Relaxed structures: Pnnm PtGe2(101) on P213 CoSi(100)

1 cell of PtGe2(101) on 2 of CoSi(100), with [010] along [011]; the film is strained by −0.4% and −4.3% in the plane and +2.2% along its normal. The learned potential PET-MAD placed the film on the substrate, for up to three pairs of terminations. DFT then relaxed up to 6 Å on each side of the interface, with the rest of the substrate held and the rest of the film rigid, and the same atoms of each slab alone.

The interface (24 Co, 20 Ge, 10 Pt and 24 Si atoms), relaxed in r2SCAN+rVV10:
78
Lattice="4.3759 4.3759 0 -4.3759 4.3759 0 0 0 38.4" pbc="T T F"
Si -1.705 2.561 6.727
Si -1.705 6.937 6.727
Co 0.473 1.757 6.793
Co 0.473 6.132 6.793
Si 0.418 3.941 7.369
Si 0.418 8.317 7.369
Co -1.732 4.793 7.602
Co 2.644 4.793 7.602
Si -0.408 1.772 8.869
Co -2.637 2.651 8.881
Co 1.739 2.651 8.881
Si -0.408 6.148 8.869
Si -2.607 4.781 9.683
Si 1.769 4.781 9.683
Co -0.46 3.902 9.762
Co -0.46 8.278 9.762
Co 0.455 1.722 11.015
Co 0.455 6.098 11.015
Si -1.78 2.591 11.056
Si -1.78 6.967 11.056
Si -3.966 3.966 11.87
Si 0.41 3.966 11.87
Co -1.732 4.832 11.915
Co 2.644 4.832 11.915
Si -0.41 1.778 13.238
Co -2.644 2.644 13.192
Co 1.732 2.644 13.192
Si -0.41 6.154 13.238
Si 1.775 4.789 14.047
Co -0.458 3.921 14.096
Si -2.601 4.788 14.05
Co -0.455 8.294 14.1
Co 0.456 1.733 15.387
Si -1.777 2.608 15.428
Si 2.599 2.599 15.428
Co 0.456 6.103 15.391
Si 0.395 3.945 16.222
Si 0.401 8.345 16.232
Co -1.725 4.833 16.291
Co 2.671 4.843 16.268
Co -2.681 2.714 17.582
Co 1.713 2.684 17.591
Si -0.42 1.81 17.732
Si -0.459 6.18 17.683
Si 1.653 4.938 18.222
Si -2.696 4.852 18.375
Co -0.432 3.973 18.498
Co 3.904 3.979 18.494
Ge 1.726 3.565 20.163
Pt -1.493 5.801 20.229
Pt 2.857 5.891 20.19
Ge 0.675 6.996 20.164
Ge -0.546 3.638 21.039
Ge -3.742 4.927 21.011
Ge 2.275 5.325 22.686
Ge -0.961 6.439 22.708
Pt 0.091 8.634 23.348
Pt 0.078 4.243 23.351
Ge 1.171 2.066 23.782
Ge -2.107 3.173 23.791
Ge 3.215 4.367 25.478
Ge -0.013 5.483 25.492
Pt 1.044 3.29 25.984
Pt 1.042 7.669 25.984
Ge -1.13 2.221 26.491
Ge -2.27 5.475 26.474
Ge 0.999 4.493 28.2
Ge -0.163 7.713 28.194
Pt 2.024 2.306 28.671
Pt 2.025 6.687 28.67
Ge -0.152 1.216 29.17
Ge -1.259 4.484 29.162
Ge 2.715 2.812 31.097
Ge 1.511 5.983 31.094
Pt -0.677 4.977 31.492
Pt 3.719 5 31.495
Ge 0.352 2.812 31.695
Ge -2.869 3.969 31.684

The strained slab of Pnnm PtGe2(101) alone (20 Ge and 10 Pt atoms), relaxed in r2SCAN+rVV10:
30
Lattice="4.3759 4.3759 0 -4.3759 4.3759 0 0 0 25.6" pbc="T T F"
Ge 1.69 3.805 7.118
Ge 0.546 7.038 7.122
Pt -1.645 6.009 7.291
Pt 2.719 5.996 7.291
Ge 0.547 0.639 7.704
Ge -0.663 3.804 7.705
Ge 2.224 5.371 9.623
Ge -1.02 6.498 9.626
Pt 0.042 4.287 10.124
Pt 0.059 8.681 10.122
Ge 1.103 2.112 10.591
Ge -2.141 3.244 10.598
Ge 3.178 4.418 12.29
Ge -0.05 5.534 12.304
Pt 1.007 3.34 12.796
Pt 1.006 7.719 12.796
Ge -1.167 2.272 13.303
Ge -2.307 5.526 13.286
Ge 0.963 4.543 15.012
Ge -0.2 7.763 15.006
Pt 1.987 2.357 15.483
Pt 1.988 6.737 15.482
Ge -0.189 1.266 15.982
Ge -1.296 4.534 15.974
Ge 2.679 2.862 17.909
Ge 1.474 6.033 17.906
Pt -0.714 5.028 18.305
Pt 3.682 5.05 18.307
Ge 0.315 2.863 18.507
Ge -2.906 4.02 18.496
